Relaxed structures: Ti2GaGe3

In Ti2GaGe3, a fraction x of the Ge atoms was replaced by Sn. Every composition used one cell of 12 atoms with 6 of these sites, and the atoms and the lattice relaxed.

Ti2GaGe3 (Pm), relaxed in r2SCAN (VASP):
{"group": "Pm", "cell": {"a": 3.655, "b": 3.672, "c": 7.332, "beta": 104.43}, "sites": [["Ga", "1a", 0.3488, 0, 0.6977], ["Ge", "1a", 0.6645, 0, 0.3287], ["Ge", "1b", 0.5354, 0.5, 0.0708], ["Ge", "1b", 0.8509, 0.5, 0.7021], ["Ti", "1a", 0.999, 0, 0.9982], ["Ti", "1b", 0.2008, 0.5, 0.4014]]}

Ti2GaGe3 (Pm), relaxed in PBEsol (GPAW):
{"group": "Pm", "cell": {"a": 3.642, "b": 3.669, "c": 7.228, "beta": 104.56}, "sites": [["Ga", "1a", 0.3486, 0, 0.6971], ["Ge", "1a", 0.666, 0, 0.3317], ["Ge", "1b", 0.5339, 0.5, 0.068], ["Ge", "1b", 0.8514, 0.5, 0.7028], ["Ti", "1a", 0, 0, 0], ["Ti", "1b", 0.1997, 0.5, 0.3994]]}

Ti2GaSnGe2 (P1), relaxed in PBEsol (GPAW):
12
Lattice="3.7863 3.7361 -0.0014 -3.7834 3.7331 -0.0013 -0.0008 -1.8698 7.1433" pbc="T T T"
Ge -1.897 3.736 2.111
Sn 1.908 3.73 2.104
Ga 0.003 1.866 2.162
Ga 0.008 5.6 2.154
Ti 1.882 1.814 4.28
Ti -1.9 1.918 4.276
Ge -0.028 -0.001 4.803
Sn 0.028 3.734 4.766
Ge 1.934 3.709 6.708
Ge -1.93 3.755 6.667
Ti -3.729 1.864 7.122
Ti -0.051 1.865 7.133

Ti4Ga2Sn3Ge3 (Cm), relaxed in PBEsol (GPAW):
{"group": "Cm", "cell": {"a": 7.532, "b": 7.674, "c": 7.49, "beta": 104.61}, "sites": [["Ga", "4b", 0.0748, 0.2502, 0.3003], ["Ge", "2a", 0.3244, 0.5, 0.2952], ["Ge", "2a", 0.4843, 0, 0.95], ["Ge", "2a", 0.4881, 0.5, 0.9395], ["Sn", "2a", 0.3222, 0, 0.2928], ["Sn", "4b", 0.4179, 0.2447, 0.6707], ["Ti", "2a", 0.1399, 0, 0.5913], ["Ti", "2a", 0.1557, 0.5, 0.59], ["Ti", "4b", 0.2503, 0.2575, 0.0006]]}

Ti4Ga2Sn5Ge (Cm), relaxed in PBEsol (GPAW):
{"group": "Cm", "cell": {"a": 7.683, "b": 7.897, "c": 7.613, "beta": 104.64}, "sites": [["Ga", "4b", 0.0756, 0.2526, 0.3025], ["Ge", "2a", 0.4852, 0.5, 0.9405], ["Sn", "2a", 0.3202, 0, 0.2956], ["Sn", "2a", 0.3276, 0.5, 0.2953], ["Sn", "2a", 0.4853, 0, 0.9414], ["Sn", "4b", 0.4162, 0.2563, 0.6649], ["Ti", "2a", 0.1454, 0.5, 0.5951], ["Ti", "2a", 0.1528, 0, 0.5979], ["Ti", "4b", 0.2502, 0.2501, 0.0007]]}

Ti2GaSn3 (Pm), relaxed in r2SCAN (VASP):
{"group": "Pm", "cell": {"a": 3.894, "b": 4.027, "c": 7.812, "beta": 104.4}, "sites": [["Ga", "1a", 0.3488, 0, 0.6981], ["Sn", "1a", 0.6706, 0, 0.3406], ["Sn", "1b", 0.5301, 0.5, 0.0605], ["Sn", "1b", 0.8507, 0.5, 0.7016], ["Ti", "1a", 0.9956, 0, 0.9913], ["Ti", "1b", 0.2036, 0.5, 0.4069]]}

Ti2GaSn3 (Pm), relaxed in PBEsol (GPAW):
{"group": "Pm", "cell": {"a": 3.862, "b": 4.009, "c": 7.69, "beta": 104.51}, "sites": [["Ga", "1a", 0.3488, 0, 0.6978], ["Sn", "1a", 0.6711, 0, 0.3416], ["Sn", "1b", 0.5296, 0.5, 0.0598], ["Sn", "1b", 0.8509, 0.5, 0.7018], ["Ti", "1a", 0.9967, 0, 0.9935], ["Ti", "1b", 0.2025, 0.5, 0.4046]]}
